Relaxed structures from a DFT study of these cases:
- an O vacancy near the interface of amorphous Al2O3 on amorphous InGaZn4O7
- an O vacancy with added N near the interface of amorphous Al2O3 on amorphous InGaZn4O7

They can include metastable forms and reference structures, such as a clean host or a free molecule. Learned potentials proposed many of the starting structures, and made any amorphous part.

A periodic cell (Al52Ga11In11NO154Zn44, charge +1), relaxed in r2SCAN:
273
Lattice="11 0 0 0 11 0 0 0 25.5228" pbc="T T T"
Al 3.627 1.351 0.043
Zn 3.585 4.402 0.049
Zn 0.551 1.321 0.18
O 5.534 3.902 0.169
O 8.557 7.743 0.17
Al 10.683 4.576 0.359
Zn 2.25 6.96 0.365
Zn 10.512 7.895 0.426
Zn 5.09 8.632 0.378
Ga 6.647 0.495 0.522
O 7.008 9.725 0.581
In 7.552 5.808 0.657
O 3.21 8.835 0.786
Zn 8.607 2.308 1.412
O 2.985 5.599 1.437
O 6.003 7.192 1.434
O 3.954 1.865 1.704
O 10.411 1.551 1.808
O 7.747 3.984 2.05
O 6.874 1.357 2.128
O 10.839 4.466 2.15
O 0.867 7.596 2.081
In 7.733 8.442 2.119
In 5.696 3.189 2.268
Zn 4.451 6.514 2.382
Zn 1.348 5.691 2.57
O 8.692 6.594 2.569
Zn 2.356 8.887 2.606
Zn 10.657 10.88 2.741
Ga 3.035 0.945 3.031
O 9.52 9.336 2.961
O 1.641 10.671 3.005
Zn 0.308 2.757 3.156
O 4.83 4.86 3.312
Zn 10.456 7.643 3.485
In 8.917 4.8 3.628
O 3.776 7.904 3.618
O 6.94 9.586 3.648
O 2.132 2.404 3.801
O 4.368 10.969 3.826
Zn 6.279 0.628 3.863
O 5.49 2.514 4.357
O 1.924 5.452 4.441
Zn 5.268 8.927 4.423
Ga 8.623 10 4.612
O 10.158 3.342 4.693
In 3.397 3.82 4.66
O 10.248 0.156 4.757
Zn 5.708 5.714 4.811
O 0.893 8.371 4.826
O 9.922 6.305 5.037
Zn 2.575 7.289 5.05
Zn 1.018 10.325 5.033
O 7.537 4.992 5.261
O 7.652 0.434 5.365
O 6.306 7.353 5.54
Zn 4.216 0.431 5.712
In 0.341 4.801 5.723
Zn 9.381 1.574 5.884
Ga 8.08 6.829 5.889
O 8.855 8.637 5.853
O 4.617 4.638 6.093
O 2.351 0.147 6.166
In 6.41 3.218 6.173
O 5.091 9.725 6.194
In 10.727 7.922 6.549
O 1.792 3.539 6.6
O 3.186 7.73 6.823
Zn 6.611 10.81 6.913
O 5.331 1.445 6.975
Zn 1.458 1.606 6.961
O 8.163 2.471 7.151
Zn 5.222 8.098 7.19
O 0.527 6.123 7.412
Zn 2.664 9.573 7.447
O 10.641 1.46 7.546
O 0.68 9.361 7.617
O 8.656 6.801 7.716
Zn 4.654 5.104 7.975
O 6.222 4.03 8.219
Zn 2.291 6.753 8.201
Zn 4.213 1.16 8.522
Zn 9.677 2.853 8.537
Ga 1.958 3.797 8.456
O 5.544 6.771 8.52
O 6.725 9.732 8.509
Zn 10.899 10.822 8.573
O 2.503 2.052 8.756
Zn 6.989 2.341 8.791
Zn 7.262 5.588 8.869
Zn 10.205 5.696 8.901
O 3.773 10.286 8.901
In 8.256 8.46 9
O 3.07 5.093 9.08
O 0.38 3.942 9.379
O 8.776 4.451 9.393
O 9.363 10.09 9.698
O 5.653 1.386 9.868
O 2.386 7.631 9.866
O 8.567 2.017 10.094
Zn 5.658 10.263 10.108
O 10.411 7.105 10.222
O 1.038 10.935 10.157
O 7.47 7.1 10.381
Zn 5.449 7.288 10.376
In 2.752 9.548 10.618
Ga 8.476 0.354 10.837
In 2.072 1.654 10.816
Ga 1.056 7.184 11.024
Ga 8.426 3.659 11.15
Zn 3.452 5.048 11.218
O 4.731 8.878 11.244
Zn 10.705 9.811 11.236
Ga 5.368 2.469 11.349
O 3.629 3.123 11.26
Zn 0.375 4.389 11.306
O 6.6 3.892 11.371
O 6.993 10.618 11.577
Zn 8.917 6.952 11.662
O 3.112 0.181 11.862
O 9.613 4.958 11.879
O 4.902 6.13 11.934
O 1.675 5.723 12.042
O 1.117 8.74 11.992
O 0.751 2.665 12.13
O 9.766 0.234 12.16
O 9.339 8.599 12.65
O 8.609 2.573 12.846
Zn 6.429 5.293 12.77
Ga 10.287 1.774 12.928
N 5.509 1.461 12.984
Zn 4.747 7.85 12.978
Zn 7.755 9.633 13.083
Al 4.04 0.334 13.282
O 7.944 6.27 13.593
Zn 9.745 5.539 13.748
Zn 10.985 8.61 13.661
O 2.998 7.542 13.838
Zn 1.786 2.717 14.002
Al 2.044 6.061 13.975
O 6.316 8.36 14.107
O 3.417 1.676 14.222
O 2.713 4.421 14.191
O 0.264 6.676 14.28
O 0.293 1.426 14.394
Zn 5.035 2.683 14.373
O 6.48 4.076 14.441
O 4.201 9.946 14.359
Ga 8.143 3.159 14.552
O 9.856 3.9 14.743
O 1.236 9.682 14.745
O 7.243 10.621 14.682
Al 2.831 8.905 14.933
Al 7.566 7.37 14.964
Al 5.781 9.792 15.281
Al 0.408 0.077 15.493
O 9.049 7.907 15.809
O 7.949 1.934 15.911
Al 8.15 0.216 16.02
Al 3.02 4.44 16.047
O 4.409 5.672 15.97
O 1.928 6.054 15.991
O 9.77 10.507 15.95
Al 5.994 4.852 16.101
Al 0.313 6.755 16.12
O 4.705 3.221 16.164
O 1.483 3.302 16.19
Al 10.772 3.875 16.238
O 6.853 6.436 16.252
O 5.356 0.202 16.578
O 3.192 8.432 16.576
O 6.323 8.91 16.724
O 10.256 5.533 16.804
Al 9.775 9.021 16.943
O 1.035 0.569 16.972
O 7.529 4.211 16.983
O 0.392 8.274 17.041
Al 4.916 1.791 17.221
O 9.939 2.915 17.365
Al 3.515 6.476 17.365
Al 1.655 2.051 17.499
Al 8.043 2.585 17.641
Al 8.649 5.42 17.647
Al 6.431 7.476 17.815
O 7.754 10.989 17.76
O 3.103 4.687 17.87
Al 1.974 8.684 17.853
O 3.32 1.592 17.955
Al 6.09 10.246 17.999
O 6.241 2.413 18.263
O 5.038 6.531 18.409
O 7.79 6.622 18.617
O 2.441 7.189 18.61
O 9.521 9.43 18.664
O 1.147 2.942 18.93
O 2.253 10.072 18.854
O 5.961 8.828 19.1
O 8.83 1.89 19.157
Al 10.252 3.074 19.179
O 9.168 4.561 19.184
Al 8.957 0.124 19.267
O 5.114 0.192 19.32
Al 3.342 0.396 19.275
Al 2.543 4.186 19.453
Al 5.77 3.124 19.792
O 3.965 3.116 20.112
O 6.469 4.719 20.101
O 1.163 5.28 20.062
Al 5.2 5.952 20.076
O 0.759 8.414 20.134
Al 10.029 8.498 20.067
Al 8.181 5.636 20.216
O 10.701 0.249 20.277
Al 2.045 6.955 20.33
Al 1.208 10.149 20.438
O 9.373 6.987 20.492
O 3.58 5.588 20.627
Al 5.034 8.655 20.594
O 7.76 10.79 20.572
O 2.462 0.444 20.817
Al 6.119 0.359 20.887
O 10.591 3.02 20.982
O 3.306 8.34 20.984
O 5.909 2.078 21.198
O 5.858 7.171 21.196
Al 0.62 4.367 21.443
Al 10.765 1.411 21.701
O 9.545 9.188 21.651
O 5.278 10.01 21.664
Al 4.226 2.646 21.874
O 2.23 3.744 22.068
O 8.377 5.569 22.067
O 1.835 6.628 22.141
Al 9.045 7.313 22.21
Al 8.413 10.471 22.242
O 0.965 10.07 22.374
O 9.24 1.122 22.53
Al 3.303 5.343 22.52
Al 2.362 0.321 22.611
O 3.963 1.158 22.806
O 4.727 4.099 22.82
Al 2.971 8.074 22.758
O 6.844 0.312 23.003
O 1.076 1.61 22.976
O 10.809 4.812 22.972
O 7.635 7.965 22.997
Al 5.98 7.228 23.089
O 4.214 6.839 23.164
O 10.445 7.498 23.302
O 7.567 3.381 23.397
Al 8.977 4.576 23.355
Al 10.63 9.315 23.392
Al 5.073 10.569 23.401
O 3.264 9.844 23.502
Al 7.901 1.658 23.552
Al 0.826 6.353 23.669
Al 1.657 3.269 23.799
O 8.979 9.946 23.91
Al 6.055 4.223 23.998
O 2.289 5.099 24.099
O 5.756 8.869 24.098
O 6.538 5.891 24.211
O 1.935 7.868 24.23
Al 7.705 8.893 24.561
O 3.038 2.749 24.773
Al 2.127 9.57 25.023
O 5.053 0.407 25.099
O 0.404 3.162 25.123
O 9.078 4.727 25.135
O 0.303 9.546 25.108
O 8.012 1.473 25.278
O 0.345 6.139 25.437
O 2.184 0.322 25.511

A periodic cell (Al52Ga11In11NO154Zn44, charge +3), relaxed in r2SCAN:
273
Lattice="11 0 0 0 11 0 0 0 25.5228" pbc="T T T"
O 2.186 0.316 0.038
Al 3.619 1.355 0.05
Zn 3.578 4.367 0.064
Zn 0.548 1.323 0.171
O 5.528 3.904 0.174
Zn 2.339 6.877 0.236
O 8.554 7.758 0.195
Al 10.679 4.588 0.353
Zn 10.526 7.907 0.434
Zn 5.087 8.651 0.391
Ga 6.644 0.507 0.509
O 6.992 9.735 0.607
In 7.548 5.833 0.661
O 3.196 8.798 0.768
Zn 8.615 2.336 1.382
O 2.99 5.595 1.448
O 6.011 7.212 1.45
O 3.934 1.918 1.704
O 10.416 1.575 1.822
O 6.87 1.381 2.117
O 7.759 4.001 2.061
O 0.819 7.622 2.117
In 7.729 8.464 2.148
O 10.838 4.483 2.152
In 5.711 3.212 2.261
Zn 4.451 6.536 2.369
Zn 1.336 5.741 2.543
O 8.698 6.629 2.62
Zn 2.333 8.87 2.567
Zn 10.637 10.912 2.758
Ga 3.029 0.963 3.006
O 9.508 9.369 3.033
O 1.644 10.681 2.998
Zn 0.33 2.792 3.154
O 4.888 4.903 3.321
Zn 10.445 7.662 3.519
In 8.943 4.818 3.63
O 3.771 7.917 3.617
O 6.937 9.573 3.72
Zn 6.315 0.616 3.819
O 4.384 10.984 3.786
O 2.14 2.398 3.87
O 5.441 2.521 4.38
O 1.938 5.459 4.432
Zn 5.199 9.003 4.418
In 3.451 3.865 4.608
O 10.209 3.384 4.727
Ga 8.65 10.003 4.676
O 10.288 0.185 4.807
Zn 5.744 5.8 4.818
O 0.948 8.41 4.868
Zn 1.092 10.36 4.971
O 9.939 6.36 5.088
Zn 2.612 7.277 5.062
O 7.554 5.017 5.259
O 7.657 0.46 5.36
Zn 4.245 0.593 5.624
O 6.378 7.4 5.619
In 0.377 4.863 5.747
Zn 9.38 1.614 5.869
Ga 8.155 6.84 5.923
O 8.92 8.692 5.99
O 4.624 4.707 6.092
O 2.388 0.23 6.155
In 6.409 3.295 6.159
O 4.922 9.762 6.221
In 10.837 8.022 6.605
Zn 1.354 1.693 6.685
O 1.803 3.569 6.684
O 3.255 7.658 6.843
Zn 6.549 10.819 6.827
O 5.339 1.488 6.983
O 8.187 2.541 7.123
Zn 5.301 8.094 7.195
Zn 2.888 9.594 7.299
O 0.568 6.179 7.449
O 10.679 1.476 7.56
O 8.651 6.757 7.769
O 0.902 9.333 7.776
Zn 4.638 5.186 7.973
O 6.199 4.077 8.232
Zn 2.315 6.809 8.271
O 6.713 9.671 8.369
Zn 4.168 1.228 8.477
Zn 9.695 2.879 8.523
Ga 1.955 3.784 8.528
O 5.515 6.829 8.641
Zn 0.027 10.851 8.567
Zn 7.012 2.387 8.723
Zn 7.243 5.619 8.9
Zn 10.207 5.716 8.893
In 8.264 8.467 8.945
O 3.841 10.315 8.943
O 2.639 2.179 9.092
O 3.09 5.074 9.178
O 0.358 3.958 9.404
O 8.768 4.466 9.415
O 9.419 10.069 9.615
O 5.665 1.434 9.807
Zn 5.668 10.305 9.887
O 2.555 7.616 9.974
O 8.564 2.006 10.061
O 1 0.02 10.275
O 10.52 7.056 10.271
O 7.494 7.175 10.417
Zn 5.488 7.399 10.489
In 2.624 9.632 10.519
Ga 8.465 0.306 10.709
In 2.081 1.69 11.023
Ga 8.464 3.642 11.131
Ga 1.158 7.178 11.076
Zn 3.492 5.081 11.188
Ga 5.46 2.481 11.28
Zn 0.358 4.433 11.305
Zn 10.643 9.745 11.254
O 6.646 3.885 11.406
O 7.005 10.457 11.39
O 4.684 9.012 11.509
Zn 8.979 6.939 11.642
O 3.23 0.234 11.897
O 3.855 3.208 11.882
O 9.603 4.945 11.917
O 4.97 6.129 11.951
O 1.151 8.767 11.994
O 9.645 0.183 12.136
O 1.721 5.691 12.084
O 0.67 2.696 12.197
O 9.4 8.581 12.638
Al 4.542 10.381 12.624
N 5.482 1.071 12.734
O 8.537 2.549 12.84
Zn 6.556 5.324 12.753
Ga 10.186 1.709 12.908
Zn 7.854 9.676 13.04
Zn 4.806 7.587 13.22
O 7.992 6.3 13.617
Zn 0.012 8.561 13.686
Zn 9.746 5.503 13.794
O 5.558 1.55 13.863
Zn 4.464 3.448 13.947
O 3.003 7.477 13.887
Al 2.019 6.024 14.029
O 6.348 8.367 14.102
Zn 1.417 2.817 14.161
O 2.626 4.323 14.191
O 0.241 1.305 14.336
O 0.279 6.625 14.312
O 4.246 9.888 14.297
Ga 8.043 3.157 14.536
O 6.405 4.142 14.454
O 7.248 10.617 14.632
O 9.819 3.836 14.756
O 1.241 9.636 14.755
Al 2.852 8.906 14.931
Al 7.629 7.428 14.969
Al 5.792 9.808 15.311
Al 0.373 0.001 15.495
O 4.04 2.773 15.746
O 9.14 7.842 15.802
O 7.891 1.924 15.865
O 9.73 10.454 15.933
Al 8.133 0.208 16
O 4.418 5.39 15.994
O 1.956 5.981 16.004
Al 2.95 4.25 16.124
Al 6.126 4.967 16.072
O 1.326 3.253 16.211
O 6.782 6.558 16.208
Al 0.325 6.718 16.165
Al 10.634 3.829 16.312
O 5.272 0.111 16.577
O 3.224 8.406 16.556
O 6.498 8.977 16.73
O 10.257 5.499 16.848
O 0.966 0.532 16.966
Al 4.713 1.732 16.999
O 7.561 4.247 16.951
Al 9.786 8.991 16.961
O 0.413 8.254 17.054
O 9.821 2.844 17.421
Al 3.486 6.348 17.373
Al 1.564 1.993 17.562
Al 7.921 2.518 17.618
Al 8.677 5.405 17.728
O 7.721 0.132 17.754
Al 6.408 7.516 17.814
O 3.06 4.582 17.903
Al 2.013 8.655 17.851
O 3.24 1.554 17.974
O 6.023 2.504 18.022
Al 6.085 10.291 18.02
O 5.023 6.497 18.353
O 7.754 6.622 18.593
O 2.426 7.134 18.586
O 9.459 9.448 18.649
O 2.271 10.049 18.846
O 1.046 2.925 18.951
O 5.872 8.829 19.055
O 8.652 1.947 19.239
Al 10.14 3.055 19.243
O 9.155 4.59 19.247
O 5.128 0.218 19.342
Al 8.918 0.168 19.288
Al 3.353 0.381 19.292
Al 2.477 4.143 19.51
Al 5.677 3.092 19.668
O 6.413 4.683 20.03
Al 5.16 5.93 20.042
O 3.903 3.076 20.128
O 1.108 5.28 20.057
O 0.72 8.414 20.097
Al 9.984 8.516 20.06
O 10.663 0.28 20.238
Al 8.106 5.648 20.243
Al 2.004 6.94 20.315
Al 1.181 10.148 20.413
O 9.295 7.017 20.486
O 3.543 5.571 20.609
Al 5 8.644 20.585
O 7.733 10.748 20.568
O 2.429 0.438 20.801
Al 6.114 0.359 20.927
O 10.535 3.02 21.027
O 3.27 8.332 20.96
O 5.926 2.101 21.116
O 5.839 7.15 21.158
Al 0.548 4.396 21.453
Al 10.756 1.401 21.715
O 9.538 9.202 21.655
O 5.261 9.983 21.666
Al 4.3 2.631 21.859
O 2.153 3.794 22.07
O 8.324 5.585 22.076
O 1.8 6.633 22.131
Al 9.013 7.329 22.212
Al 8.388 10.461 22.244
O 0.931 10.09 22.347
O 9.225 1.104 22.527
Al 3.27 5.342 22.509
Al 2.354 0.325 22.589
Al 2.937 8.082 22.734
O 3.979 1.147 22.767
O 4.708 4.099 22.815
O 6.81 0.342 22.962
O 1.076 1.608 22.982
O 10.755 4.857 22.982
O 7.603 7.984 22.993
O 4.189 6.853 23.14
Al 5.956 7.236 23.08
O 10.407 7.517 23.31
O 7.546 3.39 23.401
Al 8.939 4.597 23.363
Al 10.605 9.333 23.388
Al 5.049 10.564 23.399
Al 7.891 1.668 23.537
O 3.235 9.858 23.495
Al 0.781 6.372 23.657
Al 1.649 3.268 23.788
O 8.944 9.953 23.916
Al 6.035 4.237 23.999
O 2.291 5.119 24.117
O 5.74 8.882 24.11
O 6.512 5.907 24.218
O 1.902 7.886 24.206
Al 7.688 8.891 24.576
O 3.035 2.736 24.748
Al 2.11 9.573 25.025
O 5.043 0.415 25.099
O 0.4 3.171 25.118
O 9.062 4.738 25.148
O 0.287 9.571 25.101
O 8.008 1.477 25.266
O 0.35 6.154 25.444

A periodic cell (Al52Ga11In11NO154Zn44, charge +3), relaxed in r2SCAN:
273
Lattice="11 0 0 0 11 0 0 0 25.5228" pbc="T T T"
O 2.191 0.31 0.036
Al 3.625 1.348 0.05
Zn 3.579 4.359 0.065
Zn 0.556 1.322 0.172
O 5.528 3.896 0.175
Zn 2.348 6.871 0.235
O 8.562 7.752 0.197
Al 10.685 4.582 0.35
Zn 10.534 7.901 0.434
Zn 5.095 8.649 0.387
Ga 6.651 0.505 0.515
O 7.003 9.733 0.602
In 7.556 5.831 0.658
O 3.204 8.794 0.772
Zn 8.617 2.341 1.385
O 6.016 7.208 1.45
O 2.993 5.59 1.45
O 3.935 1.912 1.707
O 10.419 1.58 1.819
O 6.872 1.383 2.123
O 7.76 4.008 2.064
O 0.822 7.622 2.121
In 7.731 8.466 2.145
O 10.839 4.482 2.152
In 5.712 3.215 2.259
Zn 4.45 6.543 2.369
Zn 1.335 5.741 2.543
O 8.706 6.637 2.632
Zn 2.336 8.871 2.566
Zn 10.637 10.914 2.746
Ga 3.028 0.965 3.012
O 9.508 9.376 3.025
O 1.644 10.682 2.998
Zn 0.326 2.794 3.156
O 4.885 4.906 3.317
Zn 10.44 7.665 3.516
In 8.938 4.825 3.638
O 3.772 7.92 3.625
O 6.934 9.585 3.708
Zn 6.302 0.629 3.83
O 4.376 10.991 3.807
O 2.136 2.4 3.872
O 5.444 2.534 4.377
O 1.935 5.464 4.436
Zn 5.21 9.002 4.424
In 3.448 3.868 4.603
O 10.201 3.39 4.73
Ga 8.64 10.018 4.662
O 10.277 0.199 4.797
Zn 5.736 5.804 4.811
O 0.939 8.417 4.87
Zn 1.076 10.366 4.965
O 9.934 6.365 5.102
Zn 2.601 7.287 5.063
O 7.547 5.033 5.268
O 7.646 0.463 5.37
O 6.356 7.407 5.614
Zn 4.228 0.565 5.651
In 0.375 4.865 5.75
Zn 9.364 1.619 5.865
Ga 8.138 6.865 5.921
O 8.902 8.704 5.966
O 4.611 4.719 6.092
O 2.364 0.22 6.173
In 6.393 3.305 6.157
O 4.952 9.763 6.232
In 10.81 8.02 6.594
Zn 1.331 1.687 6.703
O 1.791 3.562 6.691
O 3.224 7.685 6.854
Zn 6.553 10.823 6.853
O 5.32 1.495 6.991
O 8.169 2.549 7.119
Zn 5.261 8.09 7.188
Zn 2.816 9.597 7.333
O 0.564 6.188 7.445
O 10.649 1.478 7.566
O 8.636 6.811 7.774
O 0.831 9.339 7.79
Zn 4.621 5.184 7.976
O 6.181 4.081 8.238
Zn 2.296 6.814 8.283
O 6.726 9.73 8.441
Zn 4.131 1.237 8.475
Zn 9.678 2.906 8.507
Ga 1.936 3.789 8.535
O 5.512 6.838 8.636
Zn 10.954 10.852 8.586
Zn 6.988 2.375 8.702
Zn 7.226 5.652 8.865
Zn 10.202 5.746 8.888
O 3.804 10.328 8.938
In 8.274 8.501 8.989
O 2.615 2.189 9.119
O 3.078 5.08 9.182
O 0.329 3.982 9.384
O 8.745 4.509 9.368
O 9.362 10.129 9.713
O 5.636 1.446 9.8
Zn 5.638 10.333 9.919
O 2.548 7.628 9.983
O 8.532 2.06 10.07
O 0.96 0.008 10.265
O 10.506 7.09 10.26
O 7.485 7.223 10.456
Zn 5.482 7.429 10.479
In 2.602 9.646 10.526
Ga 8.465 0.398 10.805
In 1.997 1.677 11.03
Ga 8.454 3.706 11.084
Ga 1.137 7.205 11.082
Ga 5.457 2.521 11.248
Zn 3.475 5.119 11.195
Zn 0.352 4.456 11.297
Zn 10.639 9.847 11.35
O 6.643 3.914 11.416
O 4.706 9.09 11.493
O 6.946 10.64 11.539
Zn 8.997 6.953 11.665
O 3.169 0.249 11.901
O 3.872 3.218 11.902
O 9.584 4.975 11.875
O 4.969 6.166 11.934
O 1.146 8.79 12.004
O 0.623 2.721 12.147
O 1.715 5.708 12.072
O 9.635 0.299 12.225
O 9.405 8.619 12.632
Al 4.5 10.454 12.628
N 5.62 1.057 12.659
Zn 6.563 5.379 12.738
O 8.516 2.64 12.88
Ga 10.182 1.834 13.066
Zn 7.869 9.668 13.069
Zn 4.814 7.619 13.215
O 8.032 6.25 13.654
Zn 0.022 8.554 13.7
O 5.953 1.409 13.818
Zn 9.715 5.32 13.818
Zn 4.329 3.471 13.887
O 3.02 7.469 13.889
Al 1.989 6.04 14.053
O 6.388 8.356 14.087
Zn 1.313 2.929 14.166
O 2.616 4.355 14.208
O 0.392 1.212 14.277
Ga 7.418 2.732 14.312
O 0.25 6.645 14.273
O 4.274 9.888 14.292
O 6.223 4.143 14.392
O 10.441 3.73 14.529
O 7.318 10.57 14.687
O 1.271 9.591 14.794
Al 2.88 8.883 14.947
Al 7.66 7.409 14.976
Al 5.819 9.796 15.317
Al 0.439 10.989 15.505
O 4.135 2.791 15.734
O 7.913 1.91 15.837
O 9.158 7.852 15.817
O 9.785 10.454 15.946
Al 8.194 0.188 16.039
O 4.393 5.431 16.003
O 1.905 5.977 16.008
Al 2.969 4.243 16.145
Al 6.086 4.967 16.052
Al 0.269 6.722 16.117
Al 10.733 3.804 16.248
O 6.788 6.54 16.194
O 1.428 3.209 16.284
O 5.304 0.108 16.567
O 3.249 8.38 16.572
O 10.194 5.461 16.719
O 6.479 8.949 16.733
O 7.51 4.238 16.923
O 0.975 0.507 17.006
Al 4.741 1.726 17.002
Al 9.819 8.994 16.977
O 0.418 8.222 17.072
O 9.834 2.876 17.353
Al 3.493 6.358 17.384
Al 1.601 1.963 17.589
Al 7.948 2.559 17.585
Al 8.659 5.381 17.668
O 7.745 0.086 17.76
Al 6.417 7.499 17.819
O 3.092 4.589 17.922
Al 2.017 8.636 17.854
O 3.277 1.532 17.979
O 6.057 2.473 18.031
Al 6.102 10.271 18.021
O 5.036 6.493 18.365
O 7.775 6.607 18.57
O 2.443 7.13 18.603
O 9.489 9.446 18.66
O 2.289 10.028 18.85
O 1.066 2.906 18.967
O 5.908 8.815 19.069
O 8.702 1.938 19.181
Al 10.171 3.059 19.204
O 9.166 4.581 19.193
O 5.15 0.195 19.343
Al 8.945 0.162 19.285
Al 3.378 0.353 19.295
Al 2.497 4.142 19.521
Al 5.697 3.08 19.665
O 6.433 4.672 20.022
Al 5.175 5.915 20.048
O 3.924 3.068 20.13
O 1.118 5.276 20.056
O 0.736 8.405 20.11
Al 10.003 8.506 20.065
O 10.682 0.275 20.249
Al 8.132 5.636 20.213
Al 2.016 6.935 20.323
Al 1.198 10.138 20.42
O 9.309 7.007 20.477
O 3.556 5.559 20.617
Al 5.02 8.63 20.59
O 7.76 10.76 20.57
O 2.452 0.423 20.802
Al 6.134 0.347 20.925
O 10.526 3.027 21.009
O 3.29 8.323 20.968
O 5.946 2.089 21.114
O 5.851 7.134 21.166
Al 0.552 4.389 21.448
Al 10.762 1.413 21.705
O 9.548 9.192 21.656
O 5.283 9.973 21.668
Al 4.322 2.619 21.857
O 2.157 3.79 22.065
O 8.341 5.567 22.056
O 1.813 6.626 22.135
Al 9.022 7.313 22.205
Al 8.409 10.463 22.244
O 0.952 10.072 22.353
O 9.24 1.107 22.532
Al 3.279 5.332 22.511
Al 2.367 0.317 22.589
Al 2.952 8.074 22.739
O 3.994 1.138 22.768
O 4.718 4.087 22.816
O 6.826 0.335 22.966
O 1.086 1.603 22.969
O 10.765 4.846 22.982
O 7.617 7.964 22.998
O 4.2 6.842 23.149
Al 5.967 7.223 23.082
O 10.417 7.504 23.305
O 7.552 3.382 23.404
Al 8.946 4.589 23.357
Al 10.618 9.32 23.386
Al 5.064 10.557 23.4
Al 7.902 1.662 23.543
O 3.251 9.851 23.5
Al 0.79 6.362 23.656
Al 1.656 3.261 23.783
O 8.958 9.945 23.914
Al 6.042 4.225 24.002
O 2.298 5.11 24.117
O 5.754 8.873 24.109
O 6.525 5.893 24.218
O 1.912 7.879 24.208
Al 7.699 8.884 24.572
O 3.039 2.727 24.747
Al 2.119 9.566 25.024
O 5.052 0.409 25.102
O 0.407 3.165 25.115
O 9.069 4.732 25.145
O 0.296 9.56 25.101
O 8.016 1.474 25.272
O 0.359 6.148 25.444
